Relaxed structures from a DFT study of Al(C2H5)Cp adsorbed on Al/Rh-terminated RhAl(110)

They can include metastable forms and reference structures, such as a clean host or a free molecule. Learned potentials proposed many of the starting structures, and made any amorphous part.

A slab (Al33C7H10Rh32), relaxed in rev-vdW-DF2 with the first 32 atoms held:
82
Lattice="10.3569 0 0 -3.4523 9.7646 0 0 0 25" pbc="T T F"
Rh 0.863 1.221 6
Al 3.452 1.221 6
Rh 6.042 1.221 6
Al 8.631 1.221 6
Al 0 3.662 6
Rh 2.589 3.662 6
Al 5.178 3.662 6
Rh 7.768 3.662 6
Rh -0.863 6.103 6
Al 1.726 6.103 6
Rh 4.315 6.103 6
Al 6.905 6.103 6
Al -1.726 8.544 6
Rh 0.863 8.544 6
Al 3.452 8.544 6
Rh 6.042 8.544 6
Al 0 0 8.114
Rh 2.589 0 8.114
Al 5.178 0 8.114
Rh 7.768 0 8.114
Rh -0.863 2.441 8.114
Al 1.726 2.441 8.114
Rh 4.315 2.441 8.114
Al 6.905 2.441 8.114
Al -1.726 4.882 8.114
Rh 0.863 4.882 8.114
Al 3.452 4.882 8.114
Rh 6.042 4.882 8.114
Rh -2.589 7.324 8.114
Al 0 7.324 8.114
Rh 2.589 7.324 8.114
Al 5.179 7.324 8.114
Rh 0.865 1.216 10.179
Al 3.449 1.223 10.248
Rh 6.041 1.225 10.177
Al 8.639 1.228 10.222
Al 0.011 3.655 10.245
Rh 2.595 3.662 10.18
Rh 7.743 3.672 10.203
Rh -0.88 6.123 10.204
Al 1.722 6.093 10.225
Rh 4.339 6.093 10.219
Rh 0.86 8.542 10.178
Al 3.446 8.548 10.247
Rh 6.061 8.524 10.218
Al 5.174 3.656 10.267
Al 6.909 6.1 10.276
Al -1.722 8.55 10.267
Rh 9.484 2.415 12.243
Rh 0.885 4.899 12.244
Rh 2.583 0.013 12.259
Rh 7.749 0.004 12.265
Rh 4.302 2.443 12.26
Al -1.648 4.826 12.333
Rh 2.58 7.344 12.277
Al 5.153 0.019 12.409
Al 10.333 0 12.412
Al 1.716 2.447 12.433
Al 6.896 2.397 12.432
Al 3.445 4.906 12.411
Rh 6.085 4.888 12.396
Al 0.039 7.348 12.433
Al 5.181 7.324 12.428
Rh 7.779 7.281 12.397
Al 3.696 8.372 14.275
C 6.971 5.149 14.463
C 5.605 5.569 14.499
C 7.826 6.358 14.464
C 6.976 7.506 14.501
C 5.539 7.069 14.643
H 7.324 4.198 14.865
H 4.823 4.939 14.927
H -1.516 6.341 14.865
H 7.308 8.454 14.929
H 5.172 7.327 15.658
H 2.219 9.473 16.007
H 7.865 1.013 16.121
C 3.191 8.956 16.096
C 7.68 0.123 16.744
H 3.006 8.074 16.736
H 5.202 9.39 16.881
H 7.359 0.474 17.738

A slab (Al33C7H10Rh32), relaxed in rev-vdW-DF2 with the first 32 atoms held:
82
Lattice="10.3569 0 0 -3.4523 9.7646 0 0 0 25" pbc="T T F"
Rh 0.863 1.221 6
Al 3.452 1.221 6
Rh 6.042 1.221 6
Al 8.631 1.221 6
Al 0 3.662 6
Rh 2.589 3.662 6
Al 5.178 3.662 6
Rh 7.768 3.662 6
Rh -0.863 6.103 6
Al 1.726 6.103 6
Rh 4.315 6.103 6
Al 6.905 6.103 6
Al -1.726 8.544 6
Rh 0.863 8.544 6
Al 3.452 8.544 6
Rh 6.042 8.544 6
Al 0 0 8.114
Rh 2.589 0 8.114
Al 5.178 0 8.114
Rh 7.768 0 8.114
Rh -0.863 2.441 8.114
Al 1.726 2.441 8.114
Rh 4.315 2.441 8.114
Al 6.905 2.441 8.114
Al -1.726 4.882 8.114
Rh 0.863 4.882 8.114
Al 3.452 4.882 8.114
Rh 6.042 4.882 8.114
Rh -2.589 7.324 8.114
Al 0 7.324 8.114
Rh 2.589 7.324 8.114
Al 5.179 7.324 8.114
Rh 0.868 1.221 10.19
Al 3.443 1.213 10.239
Rh 6.027 1.225 10.185
Al 8.631 1.21 10.242
Rh 2.576 3.668 10.203
Rh 7.763 3.67 10.187
Rh -0.842 6.084 10.199
Rh 4.32 6.102 10.197
Al 6.909 6.112 10.247
Rh 0.861 8.546 10.186
Rh 6.046 8.54 10.184
Al 0.001 3.654 10.262
Al 5.18 3.668 10.251
Al 1.73 6.109 10.253
Al -1.732 8.543 10.251
Al 3.455 8.551 10.253
Rh 9.494 2.419 12.242
Rh 2.591 0.02 12.26
Rh 4.318 2.47 12.288
Rh 0.854 4.896 12.338
Rh 6.02 4.859 12.32
Rh 7.763 7.309 12.257
Rh 2.577 7.356 12.254
Rh 4.324 9.753 12.256
Al 6.931 2.402 12.371
Al 3.44 4.918 12.382
Al 8.585 4.869 12.419
Al -0.028 7.364 12.366
Al 6.902 9.748 12.44
Al 5.187 0.042 12.485
Al 1.751 2.444 12.476
Al 5.192 7.319 12.462
Al 5.113 3.641 14.332
C 1.063 4.869 14.642
H 0.08 5.343 14.718
C 2.28 5.619 14.817
H 2.358 6.708 14.751
H 8.013 2.69 15.238
C 1.317 3.546 15.168
H 0.567 2.76 15.256
C 3.245 4.77 15.418
C 2.618 3.499 15.658
H 7.802 4.311 15.922
H 4.135 5.162 15.916
C 5.994 3.067 16.023
C 7.519 3.253 16.049
H 3.082 2.638 16.138
H 5.748 1.996 16.151
H 5.537 3.585 16.885
H 7.96 2.904 16.998

A slab (Al33C7H10Rh32), relaxed in rev-vdW-DF2 with the first 32 atoms held:
82
Lattice="10.3569 0 0 -3.4523 9.7646 0 0 0 25" pbc="T T F"
Rh 0.863 1.221 6
Al 3.452 1.221 6
Rh 6.042 1.221 6
Al 8.631 1.221 6
Al 0 3.662 6
Rh 2.589 3.662 6
Al 5.178 3.662 6
Rh 7.768 3.662 6
Rh -0.863 6.103 6
Al 1.726 6.103 6
Rh 4.315 6.103 6
Al 6.905 6.103 6
Al -1.726 8.544 6
Rh 0.863 8.544 6
Al 3.452 8.544 6
Rh 6.042 8.544 6
Al 0 0 8.114
Rh 2.589 0 8.114
Al 5.178 0 8.114
Rh 7.768 0 8.114
Rh -0.863 2.441 8.114
Al 1.726 2.441 8.114
Rh 4.315 2.441 8.114
Al 6.905 2.441 8.114
Al -1.726 4.882 8.114
Rh 0.863 4.882 8.114
Al 3.452 4.882 8.114
Rh 6.042 4.882 8.114
Rh -2.589 7.324 8.114
Al 0 7.324 8.114
Rh 2.589 7.324 8.114
Al 5.179 7.324 8.114
Rh 0.837 1.235 10.201
Rh 6.041 1.225 10.191
Al 5.173 3.649 10.236
Rh 2.593 3.66 10.185
Rh 7.778 3.651 10.203
Rh -0.864 6.106 10.194
Al 1.734 6.109 10.25
Rh 4.326 6.091 10.186
Al 6.91 6.107 10.25
Rh 0.857 8.547 10.184
Al 3.443 8.54 10.243
Rh 6.051 8.541 10.187
Al -1.72 8.55 10.248
Al 3.453 1.214 10.251
Al 8.623 1.219 10.264
Al 0.006 3.668 10.254
Rh 0.902 4.889 12.248
Rh 4.295 9.756 12.243
Rh -0.846 2.439 12.341
Rh 4.332 2.447 12.259
Rh 6.067 4.889 12.282
Rh 2.576 7.328 12.256
Rh 7.752 7.291 12.318
Rh -0.878 9.755 12.257
Al 1.771 2.433 12.37
Al -1.685 4.881 12.375
Al 5.131 7.337 12.385
Al 6.905 9.714 12.42
Al 1.711 9.754 12.441
Al 6.899 2.465 12.48
Al 3.492 4.906 12.487
Al -0.009 7.335 12.466
Al 6.899 6.001 14.329
C 9.387 2.617 14.649
H -0.17 1.874 14.714
H 0.262 4.488 14.827
C -0.72 4.013 14.88
C 8.047 2.354 15.133
H 7.589 1.366 15.181
C 8.48 4.586 15.466
C 7.515 3.532 15.643
H 5.073 7.041 15.74
H 6.904 8.809 15.713
H -1.844 5.529 16.021
C 6.119 6.778 15.981
H 6.527 3.64 16.087
C 6.864 8.023 16.486
H 6.063 6.014 16.777
H -2.447 7.801 16.759
H 6.384 8.46 17.377

A slab (Al33C7H10Rh32), relaxed in rev-vdW-DF2 with the first 32 atoms held:
82
Lattice="10.3569 0 0 -3.4523 9.7646 0 0 0 25" pbc="T T F"
Rh 0.863 1.221 6
Al 3.452 1.221 6
Rh 6.042 1.221 6
Al 8.631 1.221 6
Al 0 3.662 6
Rh 2.589 3.662 6
Al 5.178 3.662 6
Rh 7.768 3.662 6
Rh -0.863 6.103 6
Al 1.726 6.103 6
Rh 4.315 6.103 6
Al 6.905 6.103 6
Al -1.726 8.544 6
Rh 0.863 8.544 6
Al 3.452 8.544 6
Rh 6.042 8.544 6
Al 0 0 8.114
Rh 2.589 0 8.114
Al 5.178 0 8.114
Rh 7.768 0 8.114
Rh -0.863 2.441 8.114
Al 1.726 2.441 8.114
Rh 4.315 2.441 8.114
Al 6.905 2.441 8.114
Al -1.726 4.882 8.114
Rh 0.863 4.882 8.114
Al 3.452 4.882 8.114
Rh 6.042 4.882 8.114
Rh -2.589 7.324 8.114
Al 0 7.324 8.114
Rh 2.589 7.324 8.114
Al 5.179 7.324 8.114
Rh 0.837 1.234 10.201
Rh 6.04 1.225 10.191
Al 5.173 3.65 10.238
Rh 2.592 3.659 10.185
Rh 7.777 3.651 10.203
Rh -0.866 6.107 10.196
Rh 4.324 6.091 10.184
Rh 0.857 8.547 10.184
Al 3.442 8.54 10.242
Rh 6.051 8.541 10.188
Al -1.719 8.551 10.248
Al 3.452 1.215 10.251
Al 8.622 1.219 10.262
Al 0.004 3.667 10.254
Al 1.732 6.108 10.25
Al 6.91 6.106 10.25
Rh 0.899 4.887 12.249
Rh 4.294 9.756 12.241
Rh -0.85 2.433 12.34
Rh 4.331 2.448 12.26
Rh 6.067 4.893 12.284
Rh 2.574 7.326 12.255
Rh 7.753 7.292 12.322
Rh -0.877 9.756 12.258
Al 1.769 2.432 12.371
Al -1.687 4.881 12.38
Al 5.13 7.334 12.37
Al 6.908 9.714 12.417
Al 1.71 9.754 12.439
Al 6.896 2.466 12.482
Al 3.489 4.903 12.484
Al -0.01 7.334 12.467
Al 6.9 6.029 14.333
C 9.358 2.591 14.647
H -0.228 1.819 14.72
H 0.299 4.42 14.799
C -0.7 3.981 14.856
C 8.012 2.381 15.14
H 7.52 1.411 15.208
H 5.138 8.526 15.216
C 8.524 4.601 15.442
C 7.526 3.585 15.641
H -1.766 5.557 15.966
C 6.042 6.686 16.008
C 5.786 8.2 16.049
H 6.723 8.775 15.968
H 6.548 3.732 16.099
H 5.081 6.143 16.091
H 6.637 6.38 16.886
H 5.287 8.508 16.983
